Relaxed structures from a DFT study of the surface groups on fluorinated bixbyite In2O3(111), with 10.1 F per nm²

They can include metastable forms, forms that only their symmetry keeps from distorting, and reference structures, such as a clean host or a free molecule. Many lattices were held, and may come from another functional. Learned potentials proposed many of the starting structures, and made any amorphous part.

A slab (18 F, 48 In and 63 O atoms), relaxed in r2SCAN+rVV10 with the first 40 atoms held:
129
Lattice="14.3236 0 0 -7.1618 12.4046 0 0 0 19" pbc="T T F"
O -0.072 6.263 4.75
O 1.769 9.211 4.75
O -1.705 9.331 4.75
O 3.417 6.011 5.119
O -3.668 6.436 5.12
O 0.243 12.359 5.119
O 8.788 2.981 5.218
O 5.347 3.3 5.218
O 7.343 6.12 5.218
O 10.505 0.03 5.258
O 1.933 3.287 5.257
O 9.039 9.083 5.258
In -0.003 8.268 5.534
In 6.966 1.944 5.607
In 9.152 5.06 5.607
In 5.36 5.396 5.607
In -1.804 5.543 5.716
In 3.259 8.071 5.715
In -1.462 11.191 5.716
In 1.517 5.307 5.843
In -3.327 8.433 5.844
In 1.802 11.065 5.843
In 10.611 2.016 5.854
In 3.6 2.203 5.855
In 7.267 8.181 5.855
O 1.904 0.682 6.122
O 12.776 1.308 6.12
In 0.326 2.225 6.083
O 6.798 10.41 6.123
In -5.4 11.005 6.083
In 5.067 11.575 6.083
O 5.116 0.781 6.345
O 11.085 4.04 6.345
O 5.277 7.579 6.345
O -0.346 4.232 6.604
O 3.665 9.989 6.604
O -3.326 10.585 6.604
O 1.596 7.308 6.819
O -1.633 7.364 6.82
O 0.03 10.133 6.819
O 7.244 2.194 7.676
O 5.43 5.047 7.693
O 8.789 5.145 7.68
O 10.557 1.81 7.971
O 3.435 2.369 7.974
O 7.461 8.169 7.995
O 1.904 4.912 8.115
O -3.935 8.281 8.113
O 1.981 11.611 8.107
O 5.316 11.675 8.227
O 0.318 1.996 8.267
O -5.605 11.149 8.251
In 5.359 1.279 8.493
In 10.508 4.027 8.521
In 2.059 0.842 8.638
In 12.587 1.347 8.551
In 5.61 7.081 8.571
In 6.873 10.193 8.603
In 7.155 4.069 8.717
In -3.583 10.282 8.742
In 3.564 10.324 8.737
In 0.011 4.185 8.752
In 8.74 1.148 8.871
In 3.768 4.293 8.89
In 8.921 6.933 8.916
In 1.763 6.994 8.875
In -2.075 7.379 8.878
In 0.252 10.482 8.9
O -1.94 3.4 9.32
O 5.19 9.045 9.296
O -1.584 9.468 9.333
O -3.223 12.32 9.268
O 6.85 0.108 9.441
O -0.283 6.325 9.353
O 10.783 5.907 9.535
O 3.795 6.477 9.511
O 1.823 9.056 9.492
O 5.468 3.084 9.665
O 8.91 3.222 9.716
O 7.073 5.882 9.753
O 12.794 0.935 10.662
O 7.197 10.46 10.732
O 1.84 0.87 10.776
O 3.735 10.784 10.818
O 9.094 0.816 10.941
O 0.168 4.055 10.915
O -3.821 10.153 10.918
O 3.271 4.164 10.973
O 8.81 7.529 10.967
F 1.683 6.518 11.089
O -2.045 7.45 11.259
O 0.172 10.569 11.297
F 5.794 7.376 11.393
In -1.58 2.951 11.458
In -1.692 9.464 11.517
In 5.338 9.491 11.539
In -3.61 12.229 11.479
In 0.129 0.024 11.614
In 7.15 0.215 11.648
In -0.376 6.174 11.56
In 4.914 3.062 11.731
In 3.767 6.384 11.702
In 10.514 6.445 11.744
In 1.998 9.571 11.694
O 5.223 1.031 11.838
In 9.134 2.886 11.85
F 7.033 3.518 11.817
In 10.925 0.176 11.869
In 7.394 5.914 11.857
In 8.772 9.361 11.965
F -2.171 4.951 12.134
O 9.247 4.922 12.2
O 3.594 8.403 12.238
In 1.688 3.744 12.347
F 0.226 8.194 12.327
O 11.054 2.204 12.412
F 5.339 5.104 12.446
F 0.118 2.053 12.715
F -2.172 11.007 12.802
F -5.407 11.439 12.788
F 5.574 11.673 12.765
F 3.164 2.456 13.046
F -4.03 8.253 13.035
F 6.927 9.28 12.985
F 2.392 11.292 13.004
F 7.935 1.524 13.123
F 0.262 5.105 13.261
F 2.819 5.337 13.275
F 7.515 6.723 13.647

A slab (18 F, 48 In and 63 O atoms), relaxed in rev-vdW-DF2 with the first 40 atoms held:
129
Lattice="14.3236 0 0 -7.1618 12.4046 0 0 0 19" pbc="T T F"
O -0.072 6.263 4.75
O 1.769 9.211 4.75
O -1.705 9.331 4.75
O 3.417 6.011 5.119
O -3.668 6.436 5.12
O 0.243 12.359 5.119
O 8.788 2.981 5.218
O 5.347 3.3 5.218
O 7.343 6.12 5.218
O 10.505 0.03 5.258
O 1.933 3.287 5.257
O 9.039 9.083 5.258
In -0.003 8.268 5.534
In 6.966 1.944 5.607
In 9.152 5.06 5.607
In 5.36 5.396 5.607
In -1.804 5.543 5.716
In 3.259 8.071 5.715
In -1.462 11.191 5.716
In 1.517 5.307 5.843
In -3.327 8.433 5.844
In 1.802 11.065 5.843
In 10.611 2.016 5.854
In 3.6 2.203 5.855
In 7.267 8.181 5.855
O 1.904 0.682 6.122
O 12.776 1.308 6.12
In 0.326 2.225 6.083
O 6.798 10.41 6.123
In -5.4 11.005 6.083
In 5.067 11.575 6.083
O 5.116 0.781 6.345
O 11.085 4.04 6.345
O 5.277 7.579 6.345
O -0.346 4.232 6.604
O 3.665 9.989 6.604
O -3.326 10.585 6.604
O 1.596 7.308 6.819
O -1.633 7.364 6.82
O 0.03 10.133 6.819
O 7.245 2.192 7.701
O 5.426 5.046 7.718
O 8.788 5.149 7.703
O 10.559 1.816 7.991
O 3.437 2.366 7.994
O 7.459 8.168 8.018
O 1.905 4.913 8.145
O -3.935 8.28 8.143
O 1.98 11.617 8.134
O 0.313 2 8.292
O -5.602 11.152 8.278
O 5.315 11.67 8.252
In 5.364 1.278 8.521
In 10.51 4.033 8.549
In 12.584 1.34 8.606
In 5.605 7.077 8.602
In 2.054 0.849 8.693
In 6.879 10.192 8.656
In 7.153 4.069 8.762
In 0.007 4.187 8.79
In -3.579 10.284 8.777
In 3.564 10.328 8.776
In 8.747 1.154 8.93
In 1.765 7.003 8.899
In -2.069 7.374 8.904
In 0.247 10.485 8.927
In 3.762 4.287 8.952
In 8.918 6.935 8.974
O -3.221 12.323 9.324
O -1.94 3.399 9.381
O -0.278 6.32 9.4
O 5.187 9.045 9.351
O -1.585 9.467 9.382
O 6.854 0.114 9.51
O 1.824 9.062 9.536
O 10.782 5.905 9.593
O 3.793 6.471 9.572
O 5.457 3.081 9.727
O 8.92 3.228 9.777
O 7.077 5.884 9.819
O 12.788 0.927 10.734
O 1.843 0.897 10.85
O 7.202 10.458 10.809
O 3.728 10.781 10.89
O 9.104 0.824 11.02
O 0.172 4.057 10.993
O -3.816 10.16 10.985
O 3.263 4.171 11.063
O 8.811 7.531 11.05
F 1.678 6.571 11.155
O -2.038 7.445 11.308
O 0.172 10.562 11.361
In -1.582 2.949 11.544
F 5.794 7.376 11.46
In -0.369 6.172 11.65
In -1.698 9.465 11.601
In 5.34 9.497 11.628
In -3.604 12.239 11.56
In 0.135 0.028 11.705
In 7.165 0.212 11.749
In 4.914 3.062 11.818
In 3.762 6.379 11.79
In 10.521 6.442 11.825
In 1.992 9.557 11.783
O 5.233 1.028 11.947
In 9.15 2.889 11.936
F 7.039 3.509 11.881
In 10.926 0.167 11.978
In 7.395 5.922 11.955
In 8.782 9.368 12.061
F -2.177 4.947 12.255
O 9.249 4.926 12.322
O 3.601 8.404 12.359
O 11.067 2.198 12.544
In 1.682 3.733 12.463
F 0.205 8.197 12.482
F 5.336 5.095 12.574
F 0.111 2.045 12.84
F -2.17 10.994 12.927
F -5.393 11.459 12.904
F 5.584 11.676 12.889
F -4.008 8.257 13.141
F 6.934 9.276 13.099
F 2.383 11.284 13.121
F 7.95 1.522 13.244
F 3.165 2.438 13.168
F 0.247 5.1 13.381
F 2.802 5.356 13.392
F 7.476 6.69 13.78

A slab (18 F, 48 In and 63 O atoms), relaxed in PBEsol with the first 40 atoms held:
129
Lattice="14.3236 0 0 -7.1618 12.4046 0 0 0 19" pbc="T T F"
O -0.072 6.263 4.75
O 1.769 9.211 4.75
O -1.705 9.331 4.75
O 3.417 6.011 5.119
O -3.668 6.436 5.12
O 0.243 12.359 5.119
O 8.788 2.981 5.218
O 5.347 3.3 5.218
O 7.343 6.12 5.218
O 10.505 0.03 5.258
O 1.933 3.287 5.257
O 9.039 9.083 5.258
In -0.003 8.268 5.534
In 6.966 1.944 5.607
In 9.152 5.06 5.607
In 5.36 5.396 5.607
In -1.804 5.543 5.716
In 3.259 8.071 5.715
In -1.462 11.191 5.716
In 1.517 5.307 5.843
In -3.327 8.433 5.844
In 1.802 11.065 5.843
In 10.611 2.016 5.854
In 3.6 2.203 5.855
In 7.267 8.181 5.855
O 1.904 0.682 6.122
O 12.776 1.308 6.12
In 0.326 2.225 6.083
O 6.798 10.41 6.123
In -5.4 11.005 6.083
In 5.067 11.575 6.083
O 5.116 0.781 6.345
O 11.085 4.04 6.345
O 5.277 7.579 6.345
O -0.346 4.232 6.604
O 3.665 9.989 6.604
O -3.326 10.585 6.604
O 1.596 7.308 6.819
O -1.633 7.364 6.82
O 0.03 10.133 6.819
O 7.237 2.194 7.685
O 5.431 5.051 7.7
O 8.791 5.141 7.687
O 10.559 1.816 7.974
O 3.437 2.368 7.977
O 7.459 8.165 7.999
O 1.902 4.916 8.121
O -3.932 8.278 8.121
O 1.979 11.615 8.111
O 5.314 11.674 8.229
O 0.32 1.999 8.268
O -5.601 11.143 8.252
In 5.359 1.286 8.498
In 10.508 4.024 8.527
In 2.06 0.838 8.642
In 12.589 1.346 8.558
In 5.61 7.079 8.577
In 6.873 10.192 8.607
In 7.154 4.071 8.729
In -3.577 10.277 8.748
In 3.565 10.327 8.744
In 0.01 4.187 8.759
In 8.741 1.152 8.886
In 3.767 4.298 8.902
In 8.919 6.928 8.932
In 1.76 6.998 8.881
In -2.077 7.375 8.886
In 0.255 10.488 8.907
O -1.936 3.396 9.331
O 5.193 9.047 9.305
O -1.578 9.466 9.343
O -3.22 12.317 9.272
O -0.283 6.323 9.364
O 6.851 0.116 9.46
O 10.779 5.904 9.547
O 3.79 6.475 9.52
O 1.829 9.064 9.496
O 5.456 3.089 9.678
O 8.91 3.219 9.726
O 7.078 5.885 9.769
O 12.794 0.931 10.675
O 7.199 10.45 10.745
O 1.846 0.86 10.784
O 3.743 10.781 10.833
O 0.162 4.065 10.935
O -3.808 10.146 10.932
O 9.096 0.821 10.963
O 3.266 4.18 10.993
O 8.803 7.515 10.993
F 1.675 6.556 11.105
O -2.051 7.444 11.266
O 0.186 10.574 11.303
F 5.784 7.363 11.411
In -1.576 2.945 11.477
In -1.675 9.459 11.528
In -3.603 12.219 11.482
In 0.134 0.019 11.624
In -0.381 6.174 11.58
In 5.345 9.485 11.555
In 7.147 0.22 11.666
In 3.762 6.382 11.718
In 2.01 9.576 11.706
In 4.904 3.064 11.75
F 7.029 3.515 11.832
In 10.51 6.435 11.759
In 10.933 0.174 11.891
O 5.215 1.031 11.874
In 9.136 2.88 11.867
In 7.391 5.906 11.888
In 8.779 9.36 11.975
F -2.174 4.946 12.173
O 9.245 4.915 12.242
O 3.6 8.405 12.269
O 11.06 2.199 12.445
In 1.686 3.761 12.372
F 0.198 8.209 12.361
F 5.324 5.091 12.483
F 0.123 2.056 12.731
F -2.15 11.001 12.818
F -5.401 11.435 12.808
F 5.589 11.678 12.792
F 6.937 9.256 13.004
F 2.419 11.283 13.035
F 7.929 1.521 13.15
F 3.161 2.479 13.082
F -4.048 8.234 13.062
F 0.257 5.113 13.292
F 2.803 5.363 13.304
F 7.437 6.643 13.711
